Relaxed structures from a DFT study of one Ti atom on free-standing monolayer 1H-MoTe2 with one Mo vacancy

They can include metastable forms and reference structures, such as a clean host or a free molecule. Learned potentials proposed many of the starting structures, and made any amorphous part.

A slab (Mo20Te42Ti), relaxed in r2SCAN+rVV10:
63
Lattice="15.928 3.0653 0 -10.6187 12.2614 0 0 0 18" pbc="T T F"
Te 7.066 2.038 6.631
Te 1.724 5.126 6.628
Te 5.276 5.103 6.596
Te 8.844 5.087 6.626
Te -7.042 8.14 6.551
Te -3.548 8.157 6.635
Te -0.024 8.157 6.624
Te 3.515 8.18 6.595
Te 7.086 8.162 6.606
Te 10.628 8.152 6.624
Te -5.289 11.215 6.559
Te -1.765 11.24 6.633
Te 1.73 11.235 6.599
Te 5.294 11.238 6.616
Te 0.017 14.302 6.645
Te 3.461 2.042 6.662
Te -1.779 5.104 6.659
Te -8.869 11.195 6.728
Te 12.423 5.095 6.815
Te 3.599 14.333 6.836
Te -0.053 1.942 6.969
Mo 8.844 3.044 8.441
Mo 5.285 3.075 8.406
Mo -3.553 6.126 8.449
Mo 7.049 6.107 8.398
Mo 3.518 6.153 8.403
Mo -5.338 9.203 8.401
Mo -1.777 9.193 8.419
Mo 1.737 9.194 8.409
Mo 5.303 9.176 8.386
Mo 8.872 9.206 8.403
Mo 3.468 12.109 8.447
Mo 7.166 12.128 8.4
Mo -6.977 12.204 8.404
Mo -3.562 12.232 8.411
Mo -0.005 12.265 8.449
Mo 1.772 3.198 8.499
Mo -0.028 6.15 8.465
Mo 10.519 6.169 8.465
Mo 12.264 2.98 8.557
Mo -1.771 3.247 8.588
Te -8.869 11.208 10.049
Te 3.553 2.012 10.2
Te 7.034 2.027 10.201
Te 5.278 5.111 10.2
Te 8.756 5.094 10.235
Te 12.251 5.184 10.229
Te -7.046 8.15 10.247
Te -3.568 8.201 10.207
Te -0.017 8.204 10.233
Te 3.541 8.191 10.193
Te 7.073 8.162 10.175
Te 10.574 8.219 10.249
Te -5.295 11.207 10.249
Te -1.8 11.228 10.217
Te 5.348 11.173 10.2
Te 1.797 5.239 10.279
Te -1.804 5.262 10.349
Te 1.703 11.164 10.268
Te 3.527 14.054 10.294
Te -0.113 14.247 10.324
Te 0.14 2.342 10.501
Ti 14.213 4.001 11.449

A slab (Mo20Te42Ti), relaxed in r2SCAN+rVV10:
63
Lattice="15.928 3.0653 0 -10.6187 12.2614 0 0 0 18" pbc="T T F"
Te -1.775 5.099 6.533
Te 1.77 5.1 6.544
Te -5.299 11.203 6.542
Te 1.752 11.195 6.545
Te 8.868 11.199 6.542
Te -0.023 14.26 6.542
Te 3.527 2.01 6.562
Te 7.063 2.011 6.55
Te 5.307 5.087 6.553
Te 8.853 5.074 6.554
Te 12.406 5.053 6.6
Te -0.008 8.128 6.558
Te 10.634 8.13 6.557
Te -3.553 8.153 6.561
Te 3.546 8.164 6.552
Te 7.088 8.156 6.565
Te -1.761 11.208 6.554
Te 5.309 11.236 6.603
Te -0.002 1.952 6.796
Te -8.905 11.244 6.804
Te 3.612 14.313 6.829
Mo 8.828 3.019 8.348
Mo 3.536 6.127 8.346
Mo 7.083 6.1 8.346
Mo -1.774 9.166 8.347
Mo -3.533 12.221 8.347
Mo 5.298 3.04 8.352
Mo 12.252 3.001 8.404
Mo 1.851 3.13 8.387
Mo -1.828 3.158 8.396
Mo -3.531 6.111 8.354
Mo -0.008 6.082 8.364
Mo 10.612 6.092 8.362
Mo -5.325 9.177 8.367
Mo 1.752 9.156 8.351
Mo 5.311 9.165 8.364
Mo 8.883 9.167 8.355
Mo 3.455 12.124 8.407
Mo 7.158 12.124 8.405
Mo 0 12.229 8.368
Mo -6.96 12.259 8.39
Te 7.062 2.012 10.142
Te 5.311 5.093 10.139
Te 8.837 5.071 10.146
Te -0.014 8.136 10.145
Te 7.095 8.14 10.142
Te -3.539 8.154 10.146
Te -1.773 11.199 10.149
Te 3.564 2.035 10.181
Te 0.017 2.211 10.222
Te 12.371 5.078 10.165
Te -1.79 5.154 10.207
Te 1.793 5.15 10.186
Te 10.633 8.132 10.153
Te 3.54 8.154 10.152
Te -8.665 11.13 10.237
Te 1.7 11.14 10.204
Te -5.243 11.198 10.191
Te 5.31 11.189 10.173
Te 8.913 11.152 10.208
Te -0.099 14.245 10.204
Te 3.311 14.14 10.305
Ti 5.299 15.295 11.467

A slab (Mo20Te42Ti), relaxed in r2SCAN+rVV10:
63
Lattice="15.928 3.0653 0 -10.6187 12.2614 0 0 0 18" pbc="T T F"
Te 3.523 2.043 7.228
Te 7.067 2.038 7.193
Te 10.606 2.044 7.205
Te -0.005 2.085 7.2
Te -1.777 5.118 7.204
Te 1.771 5.143 7.163
Te 5.305 5.113 7.209
Te 8.843 5.103 7.211
Te 12.381 5.111 7.188
Te -7.045 8.151 7.171
Te -3.541 8.18 7.201
Te -0.004 8.171 7.212
Te 3.54 8.179 7.207
Te 7.083 8.177 7.197
Te 10.621 8.169 7.209
Te -8.815 11.22 7.232
Te -5.274 11.224 7.169
Te -1.766 11.245 7.21
Te 1.744 11.22 7.166
Te 5.305 11.253 7.227
Te 3.503 14.287 7.2
Mo 8.823 3.046 9
Mo -1.816 3.085 9
Mo 5.315 3.066 9
Mo 12.349 3.094 9
Ti 15.882 3.093 9
Mo 1.769 3.168 9
Mo -3.541 6.148 9
Mo 0.018 6.117 9
Mo 3.518 6.129 9
Mo 7.076 6.145 9
Mo 10.624 6.121 9
Mo -5.316 9.203 9
Mo -1.778 9.198 9
Mo 1.767 9.213 9
Mo 5.318 9.189 9
Mo 8.85 9.202 9
Mo -6.978 12.224 9
Mo 3.455 12.209 9
Mo 7.163 12.193 9
Mo -3.55 12.262 9
Mo 0.022 12.253 9
Te 3.523 2.043 10.772
Te 7.067 2.038 10.807
Te 10.606 2.045 10.795
Te -0.005 2.085 10.799
Te -1.777 5.118 10.796
Te 1.771 5.143 10.837
Te 5.305 5.113 10.791
Te 8.843 5.103 10.789
Te 12.381 5.111 10.811
Te -7.045 8.151 10.829
Te -3.541 8.18 10.799
Te -0.004 8.171 10.788
Te 3.54 8.179 10.792
Te 7.083 8.177 10.803
Te 10.621 8.169 10.791
Te -8.815 11.221 10.768
Te -5.274 11.225 10.831
Te -1.766 11.245 10.79
Te 1.744 11.22 10.835
Te 5.305 11.253 10.773
Te 3.503 14.287 10.799

A slab (Mo20Te42Ti), relaxed in r2SCAN+rVV10:
63
Lattice="15.928 3.0653 0 -10.6187 12.2614 0 0 0 18" pbc="T T F"
Te 7.057 2.04 6.549
Te -1.774 5.12 6.539
Te 1.765 5.133 6.536
Te -7.06 8.166 6.541
Te 10.624 8.164 6.548
Te -5.29 11.232 6.54
Te 1.755 11.229 6.533
Te -0.018 14.297 6.542
Te 3.512 2.03 6.599
Te 5.291 5.113 6.561
Te 8.838 5.105 6.552
Te 12.391 5.101 6.558
Te -3.547 8.183 6.553
Te -0.003 8.159 6.56
Te 3.542 8.197 6.556
Te 7.077 8.184 6.553
Te -1.753 11.243 6.556
Te 5.319 11.272 6.599
Te -0.006 1.977 6.8
Te -8.921 11.285 6.825
Te 3.595 14.34 6.798
Mo 8.827 3.05 8.343
Mo -3.538 6.141 8.345
Mo 7.073 6.138 8.344
Mo 10.616 6.12 8.35
Mo -1.771 9.194 8.344
Mo 8.87 9.19 8.347
Mo -3.526 12.252 8.348
Mo 5.306 3.069 8.36
Mo 12.265 3.091 8.385
Mo -1.86 3.154 8.386
Mo 1.816 3.191 8.398
Mo -0.006 6.111 8.364
Mo 3.518 6.159 8.352
Mo -5.311 9.2 8.366
Mo 1.754 9.201 8.352
Mo 5.317 9.199 8.361
Mo -6.945 12.238 8.402
Mo 3.461 12.155 8.396
Mo 7.172 12.164 8.404
Mo 0.019 12.266 8.362
Te 7.067 2.04 10.147
Te 5.302 5.125 10.139
Te 8.831 5.105 10.135
Te -3.532 8.178 10.146
Te -0.012 8.17 10.144
Te 7.088 8.17 10.145
Te 10.625 8.162 10.141
Te -1.759 11.234 10.142
Te 10.543 2.03 10.184
Te 3.551 2.055 10.165
Te -0.026 2.24 10.228
Te 12.353 5.122 10.18
Te -1.797 5.171 10.188
Te 1.784 5.192 10.206
Te -7.007 8.107 10.202
Te 3.539 8.193 10.15
Te -5.217 11.216 10.203
Te 1.712 11.187 10.206
Te 5.316 11.227 10.166
Te 3.356 14.224 10.227
Te -8.619 11.113 10.303
Ti -10.613 12.256 11.467
